Relaxed structures from a DFT study of interstitial Ni at the intrinsic stacking fault on (111) in Ge (Fd-3m)

They can include metastable forms, forms that only their symmetry keeps from distorting, and reference structures, such as a clean host or a free molecule. Many lattices were held, and may come from another functional. Learned potentials proposed many of the starting structures, and made any amorphous part.

A periodic cell with the fault and a point defect at one site (192 Ge and 1 Ni atoms), relaxed in r2SCAN:
193
Lattice="12.0491 -6.9566 0 0 13.9131 0 0 0 26.2725" pbc="T T T"
Ge 12.047 -6.956 2.438
Ge 6.025 -3.478 2.441
Ge 10.036 -3.475 2.434
Ge 4.017 0.001 2.437
Ge 8.032 0.001 2.44
Ge 2.008 3.48 2.437
Ge 6.029 3.482 2.434
Ge 10.039 3.478 2.441
Ge -0.001 6.954 2.436
Ge 4.017 6.954 2.436
Ge 8.033 6.958 2.44
Ge 2.008 10.43 2.432
Ge 12.044 -4.633 3.248
Ge 4.022 2.324 3.248
Ge 2.008 12.749 3.247
Ge 8.034 -4.637 3.261
Ge 6.025 -1.158 3.259
Ge 10.04 -1.158 3.259
Ge 8.032 2.319 3.261
Ge 2.008 5.799 3.257
Ge 6.026 5.798 3.259
Ge 10.04 5.798 3.26
Ge 0 9.272 3.253
Ge 4.017 9.272 3.252
Ge 8.035 -4.638 5.721
Ge 12.035 -4.629 5.705
Ge 6.025 -1.157 5.719
Ge 10.039 -1.158 5.719
Ge 4.029 2.327 5.705
Ge 8.03 2.318 5.722
Ge 12.047 2.312 5.71
Ge 2.008 5.8 5.717
Ge 6.025 5.798 5.719
Ge 10.04 5.799 5.72
Ge 4.017 9.268 5.71
Ge 2.008 12.723 5.704
Ge 2.008 1.147 6.45
Ge 10.043 -5.797 6.549
Ge 8.033 -2.318 6.538
Ge 6.022 1.159 6.549
Ge 10.04 1.161 6.537
Ge 0.001 4.643 6.538
Ge 4.015 4.643 6.538
Ge 8.033 4.638 6.539
Ge 12.043 4.626 6.528
Ge 2.008 8.118 6.538
Ge 6.026 8.117 6.537
Ge 4.023 11.582 6.528
Ge 2.004 1.239 8.871
Ge 10.044 -5.778 9.012
Ge 8.028 -2.308 8.996
Ge 12.044 -2.291 8.995
Ge 6.017 1.178 9.012
Ge 10.033 1.17 8.994
Ge 8.034 4.648 8.996
Ge 12.047 4.629 8.981
Ge 4.017 4.664 8.995
Ge 2.007 8.129 8.997
Ge 6.029 8.127 8.994
Ge 4.015 11.586 8.981
Ge 6.025 -3.471 9.818
Ge 10.043 -3.456 9.819
Ge 4.017 -0.015 9.783
Ge 8.029 0.01 9.818
Ge 12.043 0.023 9.818
Ge 2.007 3.511 9.809
Ge 6.02 3.501 9.82
Ge 10.038 3.485 9.818
Ge 12.045 6.941 9.781
Ge 4.02 6.979 9.818
Ge 8.034 6.967 9.819
Ge 2.007 10.446 9.819
Ni 2.007 0.458 11.064
Ge 6.027 -3.468 12.295
Ge 10.046 -3.457 12.293
Ge 4.02 -0.014 12.325
Ge 8.031 0.011 12.294
Ge 12.044 0.026 12.295
Ge 2.009 3.518 12.305
Ge 6.02 3.5 12.294
Ge 10.039 3.488 12.295
Ge 12.047 6.942 12.325
Ge 4.023 6.983 12.295
Ge 8.035 6.967 12.294
Ge 2.008 10.448 12.295
Ge 10.046 -5.78 13.103
Ge 8.03 -2.308 13.12
Ge 12.045 -2.288 13.121
Ge 6.017 1.176 13.104
Ge 10.033 1.173 13.123
Ge 8.034 4.648 13.121
Ge 12.047 4.632 13.136
Ge 4.019 4.669 13.121
Ge 2.008 8.13 13.12
Ge 6.031 8.13 13.123
Ge 4.016 11.589 13.136
Ge 2.009 1.25 13.25
Ge 10.043 -5.796 15.585
Ge 8.032 -2.319 15.596
Ge 12.047 -2.317 15.596
Ge 6.022 1.161 15.586
Ge 10.039 1.158 15.599
Ge 4.019 4.64 15.597
Ge 8.033 4.638 15.597
Ge 12.048 4.624 15.609
Ge 2.008 8.116 15.597
Ge 6.026 8.115 15.599
Ge 4.017 11.581 15.609
Ge 2.008 1.143 15.689
Ge 6.03 -3.482 16.426
Ge 10.041 -3.479 16.418
Ge 4.036 -0.016 16.436
Ge 8.03 0.001 16.417
Ge 2.009 3.49 16.43
Ge 6.025 3.477 16.419
Ge 10.037 3.474 16.427
Ge 12.03 6.94 16.436
Ge 0.001 6.958 16.421
Ge 4.017 6.958 16.422
Ge 8.037 6.957 16.417
Ge 2.009 10.43 16.433
Ge 10.04 -3.48 18.876
Ge 4.022 -0.006 18.89
Ge 8.031 -0.001 18.875
Ge 2.008 3.48 18.886
Ge 6.024 3.477 18.877
Ge 10.038 3.475 18.883
Ge -0.001 6.956 18.878
Ge 4.016 6.956 18.879
Ge 8.034 6.956 18.876
Ge 12.042 6.95 18.89
Ge 2.008 10.43 18.887
Ge 6.027 10.431 18.882
Ge 8.035 -4.64 19.698
Ge 12.048 -4.639 19.697
Ge 6.03 -1.164 19.704
Ge 10.04 -1.16 19.694
Ge 4.018 2.317 19.698
Ge 8.031 2.316 19.699
Ge 12.047 2.317 19.701
Ge 2.008 5.799 19.7
Ge 6.025 5.797 19.694
Ge 10.035 5.792 19.704
Ge 4.018 9.273 19.701
Ge 2.008 12.75 19.7
Ge 6.026 -1.162 22.16
Ge 10.04 -1.161 22.154
Ge -0.001 2.317 22.156
Ge 4.016 2.317 22.157
Ge 8.031 2.317 22.157
Ge 12.047 2.316 22.159
Ge 2.008 5.796 22.158
Ge 6.025 5.796 22.155
Ge 10.038 5.794 22.161
Ge 4.017 9.273 22.159
Ge 8.034 9.273 22.157
Ge 2.008 12.752 22.158
Ge 4.017 -2.321 22.975
Ge 8.034 -2.321 22.976
Ge 2.008 1.158 22.975
Ge 6.024 1.158 22.976
Ge 10.04 1.157 22.976
Ge -0.001 4.636 22.973
Ge 4.017 4.637 22.973
Ge 8.031 4.636 22.976
Ge 2.008 8.115 22.976
Ge 6.026 8.114 22.976
Ge 10.041 8.114 22.976
Ge -0.001 11.592 22.976
Ge 10.04 -5.798 25.434
Ge 4.017 -2.32 25.434
Ge 8.032 -2.319 25.433
Ge 2.008 1.159 25.434
Ge 6.024 1.159 25.434
Ge 10.04 1.158 25.435
Ge -0.001 4.636 25.431
Ge 4.017 4.637 25.432
Ge 8.033 4.638 25.434
Ge 2.008 8.113 25.433
Ge 6.025 8.115 25.435
Ge -0.001 11.593 25.434
Ge 10.04 -3.478 26.249
Ge 6.026 3.479 26.25
Ge 2.008 10.433 26.248
Ge 6.026 -3.479 26.253
Ge 0 -0.001 26.252
Ge 4.017 -0.001 26.252
Ge 8.032 -0.001 26.253
Ge 2.009 3.478 26.251
Ge 10.04 3.478 26.254
Ge 0 6.954 26.251
Ge 4.017 6.955 26.251
Ge 8.033 6.956 26.254

A periodic cell with the fault and a point defect at one site (192 Ge and 1 Ni atoms), relaxed in r2SCAN:
193
Lattice="12.0491 -6.9566 0 0 13.9131 0 0 0 26.2725" pbc="T T T"
Ge 10.04 -3.478 2.437
Ge 0 0 2.436
Ge 4.015 -0.001 2.438
Ge 8.031 0 2.436
Ge 2.007 3.478 2.437
Ge 6.025 3.478 2.439
Ge 10.041 3.478 2.44
Ge -0.001 6.956 2.438
Ge 4.016 6.954 2.436
Ge 8.033 6.956 2.439
Ge 2.008 10.434 2.438
Ge 6.024 10.434 2.438
Ge 8.033 -4.638 3.256
Ge 2.008 -1.16 3.256
Ge 6.024 -1.16 3.256
Ge 10.039 -1.158 3.254
Ge -0.001 2.319 3.255
Ge 4.016 2.319 3.254
Ge 8.033 2.318 3.257
Ge 2.008 5.797 3.256
Ge 6.025 5.797 3.257
Ge 10.043 5.798 3.255
Ge 0 9.275 3.257
Ge 4.016 9.272 3.254
Ge 8.032 -4.638 5.715
Ge 12.047 -4.638 5.714
Ge 6.023 -1.161 5.714
Ge 10.036 -1.157 5.711
Ge 4.016 2.319 5.711
Ge 8.034 2.319 5.716
Ge 2.006 5.797 5.715
Ge 6.025 5.798 5.716
Ge 10.045 5.799 5.713
Ge 0 9.275 5.716
Ge 4.016 9.269 5.712
Ge 2.007 12.752 5.715
Ge 10.04 -5.796 6.535
Ge 8.032 -2.32 6.534
Ge 12.043 -2.316 6.524
Ge 2.009 1.16 6.529
Ge 6.024 1.159 6.529
Ge 10.042 1.16 6.536
Ge 4.016 4.637 6.53
Ge 8.038 4.641 6.527
Ge 2.007 8.116 6.535
Ge 6.026 8.116 6.535
Ge 0.001 11.593 6.536
Ge 4.016 11.588 6.525
Ge 10.038 -5.795 8.993
Ge 8.029 -2.322 8.992
Ge 12.037 -2.313 8.978
Ge 2.013 1.162 8.985
Ge 6.018 1.163 8.984
Ge 10.041 1.162 8.994
Ge 4.015 4.631 8.985
Ge 8.043 4.643 8.98
Ge 2.003 8.116 8.993
Ge 6.027 8.115 8.993
Ge 0 11.591 8.994
Ge 4.015 11.582 8.978
Ge 10.04 -3.476 9.817
Ge 0.005 0.003 9.799
Ge 4.016 -0.014 9.794
Ge 8.027 0.003 9.798
Ge 12.047 -0.002 9.818
Ge 1.995 3.485 9.794
Ge 6.036 3.485 9.795
Ge 10.04 3.481 9.819
Ge 4.016 6.951 9.798
Ge 8.034 6.955 9.819
Ge 2.01 10.434 9.818
Ge 6.022 10.435 9.818
Ge 6.021 -3.473 12.296
Ge 10.039 -3.479 12.295
Ge 4.019 -0.047 12.257
Ge 8.044 -0.002 12.27
Ge 1.967 3.506 12.257
Ge 6.062 3.501 12.258
Ge 10.038 3.481 12.298
Ge 0.002 6.954 12.296
Ge 4.02 6.968 12.27
Ge 8.032 6.955 12.297
Ge 12.044 6.954 12.271
Ge 2.007 10.435 12.297
Ni 4.017 2.32 12.708
Ge 10.042 -5.799 13.118
Ge 8.03 -2.315 13.117
Ge 12.036 -2.316 13.143
Ge 10.041 1.16 13.118
Ge 8.036 4.641 13.145
Ge 12.048 4.64 13.118
Ge 2.01 8.112 13.118
Ge 6.024 8.117 13.118
Ge 4.011 11.584 13.144
Ge 1.97 1.139 13.157
Ge 6.064 1.133 13.157
Ge 4.012 4.686 13.157
Ge 4.015 -2.313 15.616
Ge 8.034 -2.316 15.595
Ge 1.996 1.154 15.62
Ge 6.036 1.153 15.62
Ge 10.04 1.158 15.596
Ge 0.004 4.636 15.615
Ge 8.027 4.635 15.617
Ge 12.047 4.64 15.597
Ge 4.015 4.653 15.62
Ge 2.01 8.117 15.596
Ge 6.022 8.117 15.596
Ge 10.041 8.114 15.596
Ge 6.029 -3.477 16.42
Ge 10.039 -3.48 16.42
Ge 4.017 0.008 16.429
Ge 8.043 -0.005 16.435
Ge 2.014 3.477 16.429
Ge 6.018 3.476 16.43
Ge 10.043 3.476 16.422
Ge 0.002 6.961 16.42
Ge 4.017 6.97 16.436
Ge 8.031 6.961 16.422
Ge 12.039 6.952 16.435
Ge 2.005 10.436 16.421
Ge 6.025 -3.478 18.878
Ge 10.039 -3.479 18.878
Ge 4.016 0.001 18.884
Ge 8.037 -0.003 18.889
Ge 2.008 3.479 18.884
Ge 6.023 3.478 18.885
Ge 10.04 3.477 18.88
Ge 0 6.958 18.878
Ge 4.016 6.963 18.889
Ge 8.031 6.958 18.879
Ge 12.043 6.953 18.889
Ge 2.006 10.435 18.879
Ge 8.032 -4.637 19.698
Ge 12.047 -4.637 19.698
Ge 2.007 -1.16 19.699
Ge 6.025 -1.159 19.699
Ge 10.045 -1.162 19.701
Ge 4.016 2.319 19.702
Ge 8.033 2.319 19.7
Ge 2.008 5.799 19.699
Ge 6.024 5.799 19.7
Ge 10.036 5.795 19.702
Ge 0 9.276 19.699
Ge 4.016 9.281 19.702
Ge 8.032 -4.638 22.157
Ge 12.048 -4.638 22.157
Ge 6.024 -1.16 22.158
Ge 10.042 -1.161 22.159
Ge 4.016 2.319 22.159
Ge 8.032 2.319 22.159
Ge 2.007 5.798 22.158
Ge 6.024 5.797 22.158
Ge 10.038 5.795 22.16
Ge -0.001 9.275 22.158
Ge 4.015 9.278 22.16
Ge 2.007 12.753 22.158
Ge 10.04 -5.797 22.976
Ge 4.016 -2.317 22.978
Ge 8.033 -2.319 22.975
Ge 2.008 1.159 22.975
Ge 6.024 1.159 22.976
Ge 10.041 1.159 22.976
Ge 0.001 4.637 22.977
Ge 4.016 4.638 22.976
Ge 8.031 4.637 22.979
Ge 2.008 8.117 22.976
Ge 6.024 8.117 22.976
Ge -0.001 11.594 22.976
Ge 10.04 -5.798 25.434
Ge 4.015 -2.319 25.435
Ge 8.032 -2.319 25.433
Ge 2.008 1.159 25.433
Ge 6.024 1.159 25.434
Ge 10.04 1.159 25.434
Ge 0 4.637 25.434
Ge 4.016 4.637 25.434
Ge 8.032 4.637 25.436
Ge 2.008 8.115 25.434
Ge 6.024 8.115 25.434
Ge -0.001 11.593 25.434
Ge 6.024 -3.478 26.252
Ge 10.041 -3.478 26.251
Ge 0 0 26.251
Ge 4.016 0 26.252
Ge 8.032 0 26.251
Ge 2.008 3.478 26.252
Ge 6.024 3.478 26.254
Ge 10.041 3.478 26.254
Ge 0 6.956 26.252
Ge 4.016 6.956 26.251
Ge 8.032 6.956 26.253
Ge 2.008 10.435 26.253

A periodic cell with the fault and a point defect at one site (192 Ge and 1 Ni atoms), relaxed in r2SCAN:
193
Lattice="12.0491 -6.9566 0 0 13.9131 0 0 0 26.2725" pbc="T T T"
Ge 10.041 -3.481 2.435
Ge 4.015 -0.002 2.433
Ge 8.032 -0.003 2.435
Ge 2.009 3.475 2.435
Ge 6.025 3.476 2.435
Ge 10.041 3.475 2.435
Ge 0 6.952 2.433
Ge 4.017 6.954 2.435
Ge 8.034 6.954 2.433
Ge 2.008 10.431 2.435
Ge 6.024 10.432 2.435
Ge 0 13.91 2.435
Ge 6.023 -1.161 3.251
Ge 10.041 -1.162 3.253
Ge 0.001 2.316 3.251
Ge 4.018 2.316 3.253
Ge 8.034 2.316 3.254
Ge 2.009 5.795 3.253
Ge 6.028 5.796 3.252
Ge 10.041 5.794 3.253
Ge 0.001 9.27 3.252
Ge 4.017 9.273 3.254
Ge 8.033 9.273 3.253
Ge 2.009 12.75 3.253
Ge 6.02 -1.159 5.709
Ge 10.04 -1.162 5.712
Ge 0 2.316 5.708
Ge 4.018 2.316 5.712
Ge 8.033 2.316 5.713
Ge 2.009 5.795 5.712
Ge 6.029 5.797 5.709
Ge 10.041 5.793 5.712
Ge 0 9.267 5.709
Ge 4.017 9.273 5.713
Ge 8.032 9.273 5.712
Ge 2.008 12.749 5.712
Ge 10.043 -5.799 6.526
Ge 8.028 -2.318 6.522
Ge 2.008 1.157 6.526
Ge 6.026 1.158 6.532
Ge 10.04 1.157 6.532
Ge 0.001 4.634 6.526
Ge 4.023 4.638 6.522
Ge 8.034 4.634 6.533
Ge 2.01 8.113 6.533
Ge 6.025 8.115 6.533
Ge 0.001 11.585 6.522
Ge 4.016 11.591 6.533
Ge 10.046 -5.796 8.982
Ge 8.021 -2.316 8.976
Ge 2.002 1.16 8.981
Ge 6.026 1.16 8.99
Ge 10.037 1.157 8.99
Ge -0.001 4.629 8.981
Ge 4.027 4.641 8.976
Ge 8.034 4.632 8.991
Ge 2.011 8.114 8.991
Ge 6.022 8.116 8.99
Ge -0.001 11.58 8.976
Ge 4.014 11.589 8.991
Ge 6.025 -3.478 9.816
Ge 10.029 -3.473 9.791
Ge 4.012 0.001 9.795
Ge 8.032 -0.004 9.815
Ge 2.02 3.483 9.79
Ge 6.024 3.478 9.816
Ge 10.043 3.476 9.816
Ge 0 6.949 9.795
Ge 4.018 6.953 9.815
Ge 8.038 6.958 9.795
Ge 2.006 10.432 9.816
Ge 0 13.897 9.792
Ge 10.001 -3.453 12.254
Ge 4.028 -0.004 12.267
Ge 8.036 -0.006 12.293
Ge 2.047 3.498 12.253
Ge 6.023 3.478 12.294
Ge 10.041 3.476 12.294
Ge 0.004 6.966 12.267
Ge 4.017 6.952 12.294
Ge 8.029 6.952 12.267
Ge 2.006 10.438 12.294
Ge 6.024 10.433 12.294
Ge 0.003 13.864 12.255
Ni 0.003 2.319 12.705
Ge 4.014 -2.316 13.115
Ge 8.021 -2.319 13.141
Ge 6.026 1.157 13.114
Ge 10.043 1.154 13.115
Ge 4.021 4.639 13.141
Ge 8.032 4.638 13.115
Ge 12.045 4.625 13.142
Ge 2.009 8.115 13.115
Ge 6.027 8.112 13.115
Ge 12.046 -2.272 13.153
Ge 2.049 1.13 13.153
Ge 10.004 8.093 13.154
Ge 4.018 -2.319 15.593
Ge 8.038 -2.324 15.613
Ge 2.021 1.15 15.617
Ge 6.025 1.155 15.593
Ge 10.044 1.158 15.593
Ge 0 4.65 15.617
Ge 4.011 4.633 15.613
Ge 8.031 4.637 15.593
Ge 2.007 8.115 15.593
Ge 6.025 8.111 15.593
Ge 10.03 8.107 15.617
Ge 0 11.598 15.613
Ge 10.048 -3.483 16.426
Ge 0.001 0.005 16.427
Ge 4.028 -0.008 16.433
Ge 8.036 0.001 16.418
Ge 2.003 3.473 16.426
Ge 6.027 3.473 16.418
Ge 10.038 3.477 16.418
Ge 8.024 6.949 16.432
Ge 0.001 6.967 16.433
Ge 4.015 6.958 16.418
Ge 2.013 10.434 16.418
Ge 6.024 10.43 16.418
Ge 10.041 -3.481 18.881
Ge 4.022 -0.006 18.886
Ge 8.033 -0.002 18.876
Ge 2.007 3.475 18.881
Ge 6.025 3.474 18.876
Ge 10.039 3.476 18.876
Ge 0 6.961 18.886
Ge 4.015 6.955 18.876
Ge 8.027 6.951 18.886
Ge 2.009 10.433 18.876
Ge 6.023 10.431 18.876
Ge 0 13.911 18.882
Ge 6.03 -1.165 19.699
Ge 10.041 -1.16 19.696
Ge 0 2.317 19.7
Ge 4.018 2.316 19.696
Ge 8.033 2.316 19.696
Ge 2.009 5.796 19.696
Ge 6.02 5.792 19.699
Ge 10.04 5.794 19.696
Ge 0 9.279 19.699
Ge 4.016 9.273 19.696
Ge 8.032 9.273 19.696
Ge 2.01 12.751 19.696
Ge 6.027 -1.164 22.157
Ge 10.041 -1.162 22.155
Ge 0 2.316 22.157
Ge 4.017 2.316 22.155
Ge 8.033 2.315 22.155
Ge 2.008 5.794 22.155
Ge 6.022 5.792 22.157
Ge 10.04 5.793 22.155
Ge 0 9.275 22.157
Ge 4.016 9.272 22.155
Ge 8.032 9.272 22.155
Ge 2.009 12.75 22.155
Ge 8.035 -2.322 22.975
Ge 2.009 1.156 22.973
Ge 6.025 1.156 22.973
Ge 10.041 1.157 22.973
Ge 0.001 4.635 22.973
Ge 4.016 4.634 22.975
Ge 8.033 4.634 22.973
Ge 2.008 8.114 22.973
Ge 6.025 8.112 22.973
Ge 10.041 8.113 22.973
Ge 0.001 11.593 22.975
Ge 4.017 11.591 22.973
Ge 8.033 -2.322 25.433
Ge 2.008 1.156 25.431
Ge 6.025 1.156 25.431
Ge 10.041 1.156 25.431
Ge 0 4.634 25.431
Ge 4.016 4.634 25.433
Ge 8.033 4.634 25.431
Ge 2.008 8.113 25.431
Ge 6.024 8.113 25.431
Ge 10.041 8.113 25.431
Ge 0 11.591 25.433
Ge 4.016 11.591 25.431
Ge 10.042 -3.481 26.25
Ge 4.016 -0.003 26.248
Ge 8.033 -0.003 26.25
Ge 2.009 3.475 26.25
Ge 6.025 3.475 26.25
Ge 10.041 3.475 26.25
Ge 0.001 6.953 26.248
Ge 4.017 6.954 26.25
Ge 8.034 6.954 26.248
Ge 2.009 10.432 26.25
Ge 6.025 10.432 26.25
Ge 0.001 13.91 26.25

A periodic cell with the fault and a point defect at one site (192 Ge and 1 Ni atoms), relaxed in r2SCAN:
193
Lattice="12.0491 -6.9566 0 0 13.9131 0 0 0 26.2725" pbc="T T T"
Ge 6.023 -3.478 2.442
Ge 10.04 -3.479 2.441
Ge -0.001 0 2.439
Ge 4.015 0 2.441
Ge 8.031 0 2.44
Ge 2.007 3.478 2.441
Ge 6.023 3.478 2.441
Ge 10.039 3.478 2.441
Ge -0.001 6.956 2.442
Ge 4.015 6.956 2.441
Ge 8.031 6.956 2.441
Ge 2.007 10.435 2.441
Ge 8.032 -4.638 3.257
Ge 2.008 -1.159 3.259
Ge 6.024 -1.159 3.259
Ge 10.04 -1.159 3.258
Ge -0.001 2.319 3.259
Ge 4.016 2.319 3.26
Ge 8.032 2.319 3.259
Ge 2.007 5.797 3.26
Ge 6.024 5.797 3.26
Ge 10.04 5.797 3.258
Ge -0.001 9.276 3.257
Ge 4.016 9.276 3.259
Ge 8.031 -4.638 5.714
Ge 12.048 -4.637 5.717
Ge 2.007 -1.16 5.717
Ge 6.023 -1.16 5.718
Ge 10.039 -1.16 5.717
Ge 4.015 2.319 5.719
Ge 8.032 2.319 5.717
Ge 12.048 2.319 5.714
Ge 2.006 5.797 5.718
Ge 6.024 5.797 5.718
Ge 10.04 5.797 5.716
Ge 4.015 9.275 5.717
Ge 10.039 -5.796 6.532
Ge 4.015 -2.319 6.536
Ge 8.032 -2.32 6.532
Ge 12.047 -2.318 6.536
Ge 2.006 1.159 6.534
Ge 6.025 1.159 6.535
Ge 10.041 1.16 6.532
Ge 4.016 4.638 6.535
Ge 8.033 4.638 6.536
Ge 2.006 8.117 6.533
Ge 6.025 8.117 6.533
Ge -0.001 11.593 6.532
Ge 8.031 -2.322 8.988
Ge 12.046 -2.319 8.993
Ge 2.004 1.158 8.99
Ge 6.024 1.158 8.99
Ge 10.042 1.159 8.988
Ge 4.014 4.639 8.99
Ge 8.032 4.638 8.993
Ge 12.046 4.634 8.987
Ge 2.004 8.117 8.988
Ge 6.024 8.118 8.988
Ge 10.035 8.116 8.987
Ge 4.014 11.593 8.993
Ge 6.024 -3.478 9.815
Ge 10.038 -3.48 9.814
Ge 4.015 0.001 9.81
Ge 8.037 -0.003 9.804
Ge 2.007 3.478 9.81
Ge 6.023 3.478 9.811
Ge 10.04 3.476 9.815
Ge 0 6.958 9.815
Ge 4.015 6.963 9.804
Ge 8.03 6.958 9.815
Ge 12.042 6.953 9.803
Ge 2.005 10.435 9.814
Ge 6.028 -3.479 12.292
Ge 10.038 -3.481 12.291
Ge 4.015 0.006 12.284
Ge 8.043 -0.006 12.276
Ge 2.012 3.475 12.284
Ge 6.019 3.476 12.285
Ge 10.042 3.475 12.291
Ge 0.001 6.961 12.292
Ge 4.016 6.969 12.277
Ge 8.03 6.961 12.291
Ge 12.037 6.95 12.276
Ge 2.003 10.435 12.291
Ge 4.014 -2.315 13.099
Ge 8.033 -2.317 13.121
Ge 1.993 1.151 13.096
Ge 6.035 1.151 13.097
Ge 10.038 1.157 13.121
Ge 0.002 4.635 13.099
Ge 8.027 4.635 13.099
Ge 12.045 4.639 13.12
Ge 4.014 4.652 13.097
Ge 2.009 8.116 13.121
Ge 6.02 8.116 13.121
Ge 10.039 8.113 13.12
Ge 10.042 -5.798 15.599
Ge 8.031 -2.314 15.599
Ge 12.037 -2.315 15.569
Ge 1.969 1.138 15.559
Ge 6.067 1.132 15.559
Ge 10.043 1.16 15.6
Ge 8.037 4.641 15.57
Ge 4.013 4.689 15.559
Ge 2.012 8.114 15.6
Ge 6.026 8.119 15.6
Ge -0.001 11.597 15.599
Ge 4.013 11.584 15.569
Ni 4.015 2.319 15.985
Ge 6.023 -3.472 16.416
Ge 10.041 -3.479 16.416
Ge 4.02 -0.047 16.448
Ge 8.047 -0.002 16.445
Ge 1.969 3.506 16.448
Ge 6.06 3.499 16.447
Ge 10.038 3.48 16.416
Ge 0.004 6.953 16.416
Ge 4.021 6.97 16.446
Ge 8.032 6.954 16.417
Ge 12.043 6.954 16.444
Ge 2.007 10.436 16.416
Ge 6.023 -3.478 18.876
Ge 10.039 -3.477 18.876
Ge 0.004 0.004 18.898
Ge 4.016 -0.013 18.898
Ge 8.028 0.004 18.899
Ge 1.996 3.486 18.898
Ge 6.035 3.485 18.898
Ge 10.041 3.48 18.876
Ge -0.001 6.957 18.876
Ge 4.016 6.952 18.9
Ge 8.033 6.957 18.876
Ge 2.008 10.434 18.876
Ge 8.032 -4.637 19.694
Ge 12.042 -4.633 19.713
Ge 6.025 -1.166 19.713
Ge 10.042 -1.159 19.7
Ge 4.016 2.319 19.685
Ge 8.039 2.323 19.713
Ge 2.002 5.802 19.714
Ge 6.031 5.802 19.713
Ge 10.04 5.797 19.699
Ge 0 9.276 19.694
Ge 4.016 9.278 19.7
Ge 2.008 12.747 19.713
Ge 8.032 -4.637 22.156
Ge 12.045 -4.637 22.169
Ge 6.027 -1.161 22.169
Ge 10.042 -1.16 22.16
Ge 4.015 2.319 22.15
Ge 8.036 2.319 22.169
Ge 2.007 5.802 22.169
Ge 6.025 5.801 22.169
Ge 10.039 5.797 22.159
Ge -0.001 9.276 22.156
Ge 4.016 9.278 22.161
Ge 2.005 12.751 22.169
Ge 4.017 -2.318 22.983
Ge 8.036 -2.32 22.981
Ge 2.009 1.161 22.977
Ge 6.023 1.162 22.978
Ge 10.044 1.159 22.981
Ge 0 4.639 22.983
Ge 4.016 4.637 22.978
Ge 8.034 4.639 22.982
Ge 12.046 4.636 22.98
Ge 2.008 8.121 22.982
Ge 6.025 8.121 22.982
Ge 10.037 8.116 22.98
Ge 4.015 -2.319 25.44
Ge 8.034 -2.32 25.439
Ge 2.008 1.16 25.436
Ge 6.023 1.16 25.436
Ge 10.042 1.159 25.439
Ge -0.001 4.638 25.44
Ge 4.015 4.638 25.437
Ge 8.032 4.638 25.439
Ge 12.046 4.636 25.438
Ge 2.007 8.119 25.439
Ge 6.024 8.119 25.439
Ge 10.038 8.115 25.438
Ge 6.025 -3.476 26.257
Ge 10.041 -3.479 26.257
Ge -0.001 0.001 26.253
Ge 4.016 0.001 26.255
Ge 8.033 0.001 26.254
Ge 2.008 3.479 26.256
Ge 6.024 3.479 26.255
Ge 10.04 3.478 26.256
Ge 0.001 6.957 26.257
Ge 4.016 6.957 26.255
Ge 8.031 6.957 26.257
Ge 2.007 10.437 26.257
